Relaxed surfaces of SrCaNi (P21/m)

Miller indices refer to the conventional cell with roughly a = 5.9 Å, b = 4.1 Å, c = 8.1 Å, beta = 100.3°. A slab's termination, or an adsorbate's site, needn't be the most stable one. Unless it was free, the lattice is the bulk crystal's, which may come from another functional.

A (001) slab (4 Ca, 4 Ni and 4 Sr atoms), relaxed in RPBE:
12
Lattice="4.0935 0 0 0 11.8013 0 0 0 20.6328" pbc="T T F"
Sr 3.07 3.717 7.723
Sr 3.07 9.617 7.723
Ca 1.023 0.719 9.132
Ca 1.023 6.62 9.132
Ni 1.023 3.847 10.059
Ni 1.023 9.748 10.059
Ni 3.07 5.061 10.574
Ni 3.07 10.961 10.574
Ca 3.07 2.289 11.501
Ca 3.07 8.189 11.501
Sr 1.023 5.192 12.91
Sr 1.023 11.092 12.91

A (001) slab with CO added as an adsorbate (1 C, 8 Ca, 8 Ni, 1 O and 8 Sr atoms), relaxed in RPBE with the first 12 atoms held:
26
Lattice="8.187 0 0 0 11.8013 0 0 0 20.6328" pbc="T T F"
Sr 3.07 3.717 6.473
Sr 7.164 3.717 6.473
Sr 3.07 9.617 6.473
Sr 7.164 9.617 6.473
Ca 1.023 0.719 7.882
Ca 5.117 0.719 7.882
Ca 1.023 6.62 7.882
Ca 5.117 6.62 7.882
Ni 1.023 3.847 8.809
Ni 5.117 3.847 8.809
Ni 1.023 9.748 8.809
Ni 5.117 9.748 8.809
Ni 3.089 5.053 9.291
Ni 7.151 5.054 9.276
Ni 3.071 10.905 9.308
Ni 7.16 10.877 9.28
Ca 7.194 2.235 10.324
Ca 3.029 2.266 10.322
Ca 3.029 8.16 10.299
Ca 7.2 8.154 10.285
Sr 5.151 5.176 11.629
Sr 0.986 11.247 11.636
Sr 1.011 5.008 11.719
Sr 5.12 11.005 11.655
C 0.867 2.291 11.839
O 1.934 2.668 12.454

A (001) slab with CO added as an adsorbate (1 C, 8 Ca, 8 Ni, 1 O and 8 Sr atoms), relaxed in RPBE with the first 12 atoms held:
26
Lattice="8.187 0 0 0 11.8013 0 0 0 20.6328" pbc="T T F"
Sr 3.07 3.717 6.473
Sr 7.164 3.717 6.473
Sr 3.07 9.617 6.473
Sr 7.164 9.617 6.473
Ca 1.023 0.719 7.882
Ca 5.117 0.719 7.882
Ca 1.023 6.62 7.882
Ca 5.117 6.62 7.882
Ni 1.023 3.847 8.809
Ni 5.117 3.847 8.809
Ni 1.023 9.748 8.809
Ni 5.117 9.748 8.809
Ni 3.07 5 9.291
Ni 7.164 5.045 9.334
Ni 7.164 10.949 9.332
Ni 3.07 10.966 9.315
Ca 3.07 2.263 10.263
Ca 7.164 2.297 10.306
Ca 3.07 8.182 10.261
Ca 7.164 8.161 10.253
Sr 1.086 5.233 11.728
Sr 5.055 5.233 11.728
Sr 1.032 11.041 11.665
Sr 5.108 11.041 11.665
C 3.07 7.09 12.425
O 3.07 6.264 13.345

A (001) slab with CO added as an adsorbate (1 C, 8 Ca, 8 Ni, 1 O and 8 Sr atoms), relaxed in RPBE with the first 12 atoms held:
26
Lattice="8.187 0 0 0 11.8013 0 0 0 20.6328" pbc="T T F"
Sr 3.07 3.717 6.473
Sr 7.164 3.717 6.473
Sr 3.07 9.617 6.473
Sr 7.164 9.617 6.473
Ca 1.023 0.719 7.882
Ca 5.117 0.719 7.882
Ca 1.023 6.62 7.882
Ca 5.117 6.62 7.882
Ni 1.023 3.847 8.809
Ni 5.117 3.847 8.809
Ni 1.023 9.748 8.809
Ni 5.117 9.748 8.809
Ni 3.07 5.015 9.318
Ni 7.163 5.015 9.318
Ni 3.067 10.939 9.31
Ni 7.166 10.939 9.31
Ca 3.044 2.258 10.284
Ca 7.19 2.258 10.284
Ca 2.98 8.177 10.309
Ca 7.254 8.177 10.309
Sr 5.117 5.145 11.633
Sr 5.117 11.049 11.646
Sr 1.023 5.254 11.71
Sr 1.023 10.927 11.728
C 1.023 8.104 12.333
O 1.023 7.329 13.29
